Relaxed structures from a DFT study of ZnCl2 adsorbed on Co(0001)

They can include metastable forms and reference structures, such as a clean host or a free molecule. Learned potentials proposed many of the starting structures, and made any amorphous part.

A slab (Cl2Co64Zn, net moment 103.9 μB), relaxed in rev-vdW-DF2 with the first 32 atoms held:
67
Lattice="9.913 0 0 -4.9565 8.5849 0 0 0 22.5" pbc="T T F"
Co 0 1.431 6
Co 2.478 1.431 6
Co 4.957 1.431 6
Co 7.435 1.431 6
Co -1.239 3.577 6
Co 1.239 3.577 6
Co 3.717 3.577 6
Co 6.196 3.577 6
Co -2.478 5.723 6
Co 0 5.723 6
Co 2.478 5.723 6
Co 4.957 5.723 6
Co -3.717 7.87 6
Co -1.239 7.87 6
Co 1.239 7.87 6
Co 3.717 7.87 6
Co 1.239 0.715 8.001
Co 3.717 0.715 8.001
Co 6.196 0.715 8.001
Co 8.674 0.715 8.001
Co 0 2.862 8.001
Co 2.478 2.862 8.001
Co 4.957 2.862 8.001
Co 7.435 2.862 8.001
Co -1.239 5.008 8.001
Co 1.239 5.008 8.001
Co 3.717 5.008 8.001
Co 6.196 5.008 8.001
Co -2.478 7.154 8.001
Co 0 7.154 8.001
Co 2.478 7.154 8.001
Co 4.957 7.154 8.001
Co 2.486 1.428 10.025
Co 4.963 1.441 10.032
Co -1.232 3.569 10.049
Co 1.236 3.57 10.032
Co -2.483 5.716 10.036
Co 0.006 5.72 10.023
Co 2.491 5.717 10.034
Co -3.71 7.861 10.028
Co -1.235 7.864 10.024
Co 1.247 7.863 10.021
Co 3.72 7.871 10.034
Co 0 1.429 10.057
Co 7.441 1.424 10.052
Co 3.729 3.579 10.053
Co 6.203 3.572 10.061
Co 4.96 5.711 10.051
Co 1.265 0.696 11.961
Co 3.695 0.717 11.971
Co 6.177 0.692 11.967
Co 8.678 0.687 12.023
Co 2.461 2.843 11.956
Co 4.95 2.833 12.022
Co 0.024 2.869 12.027
Co 7.445 2.852 11.998
Co -1.235 5.029 11.955
Co 1.235 5.007 11.96
Co 3.69 5.02 12.02
Co 6.216 5.025 12.018
Co 0.004 7.125 11.969
Co -2.464 7.163 11.977
Co 2.465 7.155 11.965
Co 4.965 7.175 11.954
Cl 4.949 4.334 13.847
Cl -1.232 2.143 13.854
Zn -0.098 8.516 13.987

A slab (Cl2Co64Zn, net moment 104.2 μB), relaxed in rev-vdW-DF2 with the first 32 atoms held:
67
Lattice="9.913 0 0 -4.9565 8.5849 0 0 0 22.5" pbc="T T F"
Co 0 1.431 6
Co 2.478 1.431 6
Co 4.957 1.431 6
Co 7.435 1.431 6
Co -1.239 3.577 6
Co 1.239 3.577 6
Co 3.717 3.577 6
Co 6.196 3.577 6
Co -2.478 5.723 6
Co 0 5.723 6
Co 2.478 5.723 6
Co 4.957 5.723 6
Co -3.717 7.87 6
Co -1.239 7.87 6
Co 1.239 7.87 6
Co 3.717 7.87 6
Co 1.239 0.715 8.001
Co 3.717 0.715 8.001
Co 6.196 0.715 8.001
Co 8.674 0.715 8.001
Co 0 2.862 8.001
Co 2.478 2.862 8.001
Co 4.957 2.862 8.001
Co 7.435 2.862 8.001
Co -1.239 5.008 8.001
Co 1.239 5.008 8.001
Co 3.717 5.008 8.001
Co 6.196 5.008 8.001
Co -2.478 7.154 8.001
Co 0 7.154 8.001
Co 2.478 7.154 8.001
Co 4.957 7.154 8.001
Co 0.007 1.436 10.039
Co 2.491 1.427 10.045
Co 4.952 1.422 10.038
Co 7.44 1.437 10.039
Co 1.237 3.568 10.039
Co 3.724 3.575 10.024
Co 6.209 3.57 10.036
Co -2.465 5.727 10.044
Co 0 5.725 10.047
Co 2.484 5.721 10.027
Co 4.966 5.721 10.027
Co -3.71 7.859 10.043
Co 1.238 7.862 10.032
Co 3.725 7.87 10.022
Co -1.233 3.573 10.059
Co -1.233 7.867 10.068
Co 1.22 0.722 11.958
Co 6.217 0.723 11.954
Co 8.678 0.684 11.959
Co 3.719 0.753 12.032
Co 0.036 2.843 12.032
Co 7.4 2.845 12.025
Co 2.487 2.869 11.972
Co 4.955 2.861 11.958
Co -1.237 5.007 11.997
Co 1.271 5.012 11.964
Co 3.736 4.988 11.97
Co 6.171 5.017 11.955
Co -2.512 7.141 12.02
Co 0.037 7.14 12.035
Co 4.944 7.148 11.982
Co 2.483 7.171 11.962
Cl -1.252 3.581 13.848
Cl -1.267 7.873 13.847
Zn 2.588 5.78 13.981

A slab (Cl2Co64Zn, net moment 103.7 μB), relaxed in rev-vdW-DF2 with the first 32 atoms held:
67
Lattice="9.913 0 0 -4.9565 8.5849 0 0 0 22.5" pbc="T T F"
Co 0 1.431 6
Co 2.478 1.431 6
Co 4.957 1.431 6
Co 7.435 1.431 6
Co -1.239 3.577 6
Co 1.239 3.577 6
Co 3.717 3.577 6
Co 6.196 3.577 6
Co -2.478 5.723 6
Co 0 5.723 6
Co 2.478 5.723 6
Co 4.957 5.723 6
Co -3.717 7.87 6
Co -1.239 7.87 6
Co 1.239 7.87 6
Co 3.717 7.87 6
Co 1.239 0.715 8.001
Co 3.717 0.715 8.001
Co 6.196 0.715 8.001
Co 8.674 0.715 8.001
Co 0 2.862 8.001
Co 2.478 2.862 8.001
Co 4.957 2.862 8.001
Co 7.435 2.862 8.001
Co -1.239 5.008 8.001
Co 1.239 5.008 8.001
Co 3.717 5.008 8.001
Co 6.196 5.008 8.001
Co -2.478 7.154 8.001
Co 0 7.154 8.001
Co 2.478 7.154 8.001
Co 4.957 7.154 8.001
Co 0.008 1.427 10.036
Co 2.488 1.427 10.041
Co 7.446 1.409 10.009
Co -1.22 3.596 10.037
Co 1.256 3.572 10.04
Co 6.187 3.563 10.03
Co -2.444 5.716 10.039
Co 2.481 5.715 10.04
Co 4.953 5.731 10.01
Co -3.708 7.863 10.037
Co -1.228 7.871 10.04
Co 1.242 7.86 10.039
Co 3.725 7.865 10.037
Co 4.967 1.444 10.064
Co 3.743 3.565 10.066
Co -0.006 5.709 10.071
Co 7.459 2.817 11.894
Co 6.174 5.041 11.896
Co 1.241 0.71 11.978
Co 3.721 0.707 11.977
Co 6.217 0.702 11.978
Co 8.68 0.711 11.976
Co 0.006 2.846 11.974
Co 2.478 2.86 11.98
Co 1.254 5.003 11.982
Co 3.722 5.023 11.977
Co -2.484 7.157 11.975
Co 0.008 7.157 11.979
Co 2.485 7.152 11.979
Co 4.961 7.152 11.977
Co 4.971 2.862 12.134
Co -1.253 4.994 12.119
Zn 6.684 3.851 13.995
Cl 4.809 2.75 14.621
Cl -1.341 4.946 14.595

A slab (Cl2Co64Zn, net moment 104.3 μB), relaxed in rev-vdW-DF2 with the first 32 atoms held:
67
Lattice="9.913 0 0 -4.9565 8.5849 0 0 0 22.5" pbc="T T F"
Co 0 1.431 6
Co 2.478 1.431 6
Co 4.957 1.431 6
Co 7.435 1.431 6
Co -1.239 3.577 6
Co 1.239 3.577 6
Co 3.717 3.577 6
Co 6.196 3.577 6
Co -2.478 5.723 6
Co 0 5.723 6
Co 2.478 5.723 6
Co 4.957 5.723 6
Co -3.717 7.87 6
Co -1.239 7.87 6
Co 1.239 7.87 6
Co 3.717 7.87 6
Co 1.239 0.715 8.001
Co 3.717 0.715 8.001
Co 6.196 0.715 8.001
Co 8.674 0.715 8.001
Co 0 2.862 8.001
Co 2.478 2.862 8.001
Co 4.957 2.862 8.001
Co 7.435 2.862 8.001
Co -1.239 5.008 8.001
Co 1.239 5.008 8.001
Co 3.717 5.008 8.001
Co 6.196 5.008 8.001
Co -2.478 7.154 8.001
Co 0 7.154 8.001
Co 2.478 7.154 8.001
Co 4.957 7.154 8.001
Co 0.008 1.437 10.037
Co 2.489 1.436 10.038
Co 4.96 1.426 10.032
Co 7.435 1.428 10.03
Co -1.226 3.572 10.044
Co 3.718 3.579 10.043
Co 6.2 3.576 10.027
Co -2.472 5.72 10.023
Co 0.016 5.719 10.034
Co -3.719 7.865 10.03
Co -1.232 7.872 10.02
Co 1.252 7.864 10.039
Co 1.248 3.573 10.059
Co 2.479 5.719 10.069
Co 4.958 5.723 10.053
Co 3.724 7.859 10.052
Co 1.245 0.694 11.952
Co 3.729 0.7 11.974
Co 6.197 0.723 11.975
Co 8.668 0.74 11.955
Co -0.028 2.843 12.026
Co 2.515 2.836 12.02
Co 4.973 2.85 11.961
Co 7.431 2.859 11.97
Co -1.264 5.011 11.972
Co 1.207 5.015 12.014
Co 3.756 4.996 12.006
Co 6.232 4.99 11.966
Co -2.484 7.162 11.959
Co 0.01 7.171 11.966
Co 2.464 7.171 12.028
Co 4.979 7.17 12.023
Cl 3.733 6.438 13.85
Cl 1.26 3.51 13.851
Zn -1.265 6.506 13.979
